Relaxed structures: Hg0.5Mg0.5S0.4375Te0.5625/CdSe0.1875Te0.8125 on Zn0.25Mg0.75Te(001)

Each layer is strained to the substrate's lattice, and an alloy is one quasirandom cell.

Bulk Hg0.5Mg0.5S0.4375Te0.5625, strained in its (001) plane (8 Hg, 8 Mg, 7 S and 9 Te atoms), relaxed in r2SCAN+rVV10:
32
Lattice="8.9958 0 0 0 8.9958 0 0 0 11.7227" pbc="T T T"
Mg 4.7 4.5 0.554
Mg 4.529 8.994 0.718
Hg 0.04 0.043 0.763
Mg 8.739 4.473 1.03
S 2.413 0.009 2.04
S 6.648 8.983 1.997
Te 2.329 4.461 2.083
S 6.59 4.508 2.119
Mg 2.283 1.994 3.422
Hg 6.673 2.149 3.428
Hg 6.664 6.823 3.41
Hg 2.381 6.883 3.562
Te 0.001 2.196 5.007
S 4.563 6.838 5.003
Te 8.963 6.823 5.048
Te 4.452 2.248 5.084
Mg 4.488 4.775 6.281
Hg 4.549 8.873 6.602
Hg 0.032 4.501 6.668
Hg 8.807 0.037 6.823
Te 2.43 4.528 8.144
Te 6.59 4.454 8.075
S 6.62 0.011 8.203
Te 2.276 8.969 8.266
Mg 6.492 2.045 9.578
Hg 6.627 6.818 9.599
Mg 2.509 2.279 9.796
Mg 2.507 6.716 9.85
Te 8.932 2.353 10.965
S 4.577 2.207 11.135
Te 0.002 6.66 11.094
S 4.53 6.782 11.213

Bulk CdSe0.1875Te0.8125, strained in its (001) plane (CdSe0.1875Te0.8125), relaxed in r2SCAN+rVV10:
{"group": "C2", "cell": {"a": 12.722, "b": 12.722, "c": 13.145, "beta": 90.0}, "sites": [["Cd", "4c", 0.115, 0.125, 0.8755], ["Cd", "4c", 0.1198, 0.1198, 0.3681], ["Cd", "4c", 0.12, 0.8805, 0.1316], ["Cd", "4c", 0.1203, 0.8807, 0.6333], ["Cd", "4c", 0.1204, 0.3688, 0.1161], ["Cd", "4c", 0.1257, 0.3745, 0.6232], ["Cd", "4c", 0.1258, 0.6254, 0.877], ["Cd", "4c", 0.1261, 0.6253, 0.3751], ["Se", "2a", 0, 0.2456, 0], ["Se", "4c", 0.0008, 0.0022, 0.7523], ["Te", "2a", 0, 0.7542, 0], ["Te", "2b", 0, 0.2459, 0.5], ["Te", "2b", 0, 0.7541, 0.5], ["Te", "4c", 0.0007, 0.4979, 0.2476], ["Te", "4c", 0.2458, 0.0001, 0.5002], ["Te", "4c", 0.246, 0.9997, 0.9994], ["Te", "4c", 0.2479, 0.2506, 0.2482], ["Te", "4c", 0.248, 0.2496, 0.7527]]}

A superlattice of the two layers (24 Cd, 12 Hg, 12 Mg, 11 S, 5 Se and 32 Te atoms), relaxed in r2SCAN:
96
Lattice="8.9958 0 0 0 8.9958 0 0 0 37.339" pbc="T T T"
Hg -0.001 0.008 0.589
Mg 8.806 4.386 0.691
Mg 4.683 4.503 0.724
Mg 4.501 8.99 0.879
S 6.752 4.507 2.02
S 2.306 8.994 2.038
S 6.708 8.986 1.993
Te 2.24 4.46 2.081
Mg 2.244 1.995 3.398
Hg 6.756 2.187 3.413
Hg 6.743 6.793 3.4
Hg 2.303 6.866 3.584
S 4.564 6.82 4.945
Te 4.467 2.261 5.003
Te 0.025 2.203 5.055
Te 8.948 6.819 5.132
Mg 4.502 4.773 6.266
Hg 4.528 8.887 6.543
Hg 0.03 4.488 6.741
Hg 8.81 0.062 6.876
Te 6.569 4.437 8.099
S 6.59 0.016 8.197
Te 2.458 4.515 8.158
Te 2.302 8.97 8.282
Mg 6.488 2.023 9.6
Hg 6.616 6.828 9.599
Mg 2.516 2.28 9.829
Mg 2.515 6.702 9.862
Te 8.926 2.338 10.997
Te 8.991 6.659 11.094
S 4.586 2.195 11.158
S 4.534 6.771 11.225
Mg 4.744 4.492 12.294
Hg 0.036 0.024 12.531
Mg 4.532 8.976 12.457
Mg 8.71 4.483 12.769
Te 2.339 4.451 13.732
S 2.431 8.982 13.787
S 6.624 8.968 13.767
S 6.583 4.506 13.905
Mg 2.308 2.02 15.094
Hg 6.622 2.126 15.228
Hg 6.561 6.837 15.233
Hg 2.437 6.802 15.277
Te 0.036 2.204 16.681
Te 8.984 6.808 16.718
Te 4.391 2.226 16.878
S 4.507 6.804 16.87
Cd 8.983 4.5 18.308
Cd 4.503 4.675 18.299
Cd 4.425 8.862 18.427
Cd 0.067 0.018 18.463
Se 2.245 0.002 20.005
Te 6.742 0.003 20.037
Te 2.24 4.508 19.986
Te 6.747 4.493 20.017
Cd 2.185 2.171 21.593
Cd 2.22 6.838 21.563
Cd 6.815 2.243 21.743
Cd 6.763 6.748 21.696
Se 0.044 2.216 23.242
Te 4.453 2.225 23.284
Te 0.038 6.777 23.326
Te 4.452 6.785 23.29
Cd 0.015 4.378 24.819
Cd 0.082 0.116 24.918
Cd 4.494 4.504 24.925
Cd 4.405 0.01 25.021
Se 2.217 0.025 26.546
Te 6.769 0.028 26.553
Te 2.223 4.492 26.564
Te 6.779 4.49 26.57
Cd 2.248 2.162 28.141
Cd 2.237 6.853 28.12
Cd 6.759 6.774 28.249
Cd 6.749 2.242 28.279
Te 0.049 2.221 29.896
Te 4.451 2.217 29.888
Te 0.047 6.8 29.893
Te 4.454 6.806 29.887
Cd 0.03 4.512 31.519
Cd 4.477 4.502 31.518
Cd 0.128 0.012 31.642
Cd 4.379 0.028 31.662
Te 6.764 0.049 33.18
Te 2.248 4.484 33.24
Te 6.755 4.481 33.188
Se 2.24 0.053 33.278
Cd 2.303 6.843 34.784
Cd 6.716 6.782 34.809
Cd 2.191 2.2 34.918
Cd 6.822 2.243 34.93
Te 0.012 6.677 36.431
Te 4.509 2.205 36.53
Se 8.994 2.296 36.501
Te 4.508 6.792 36.52
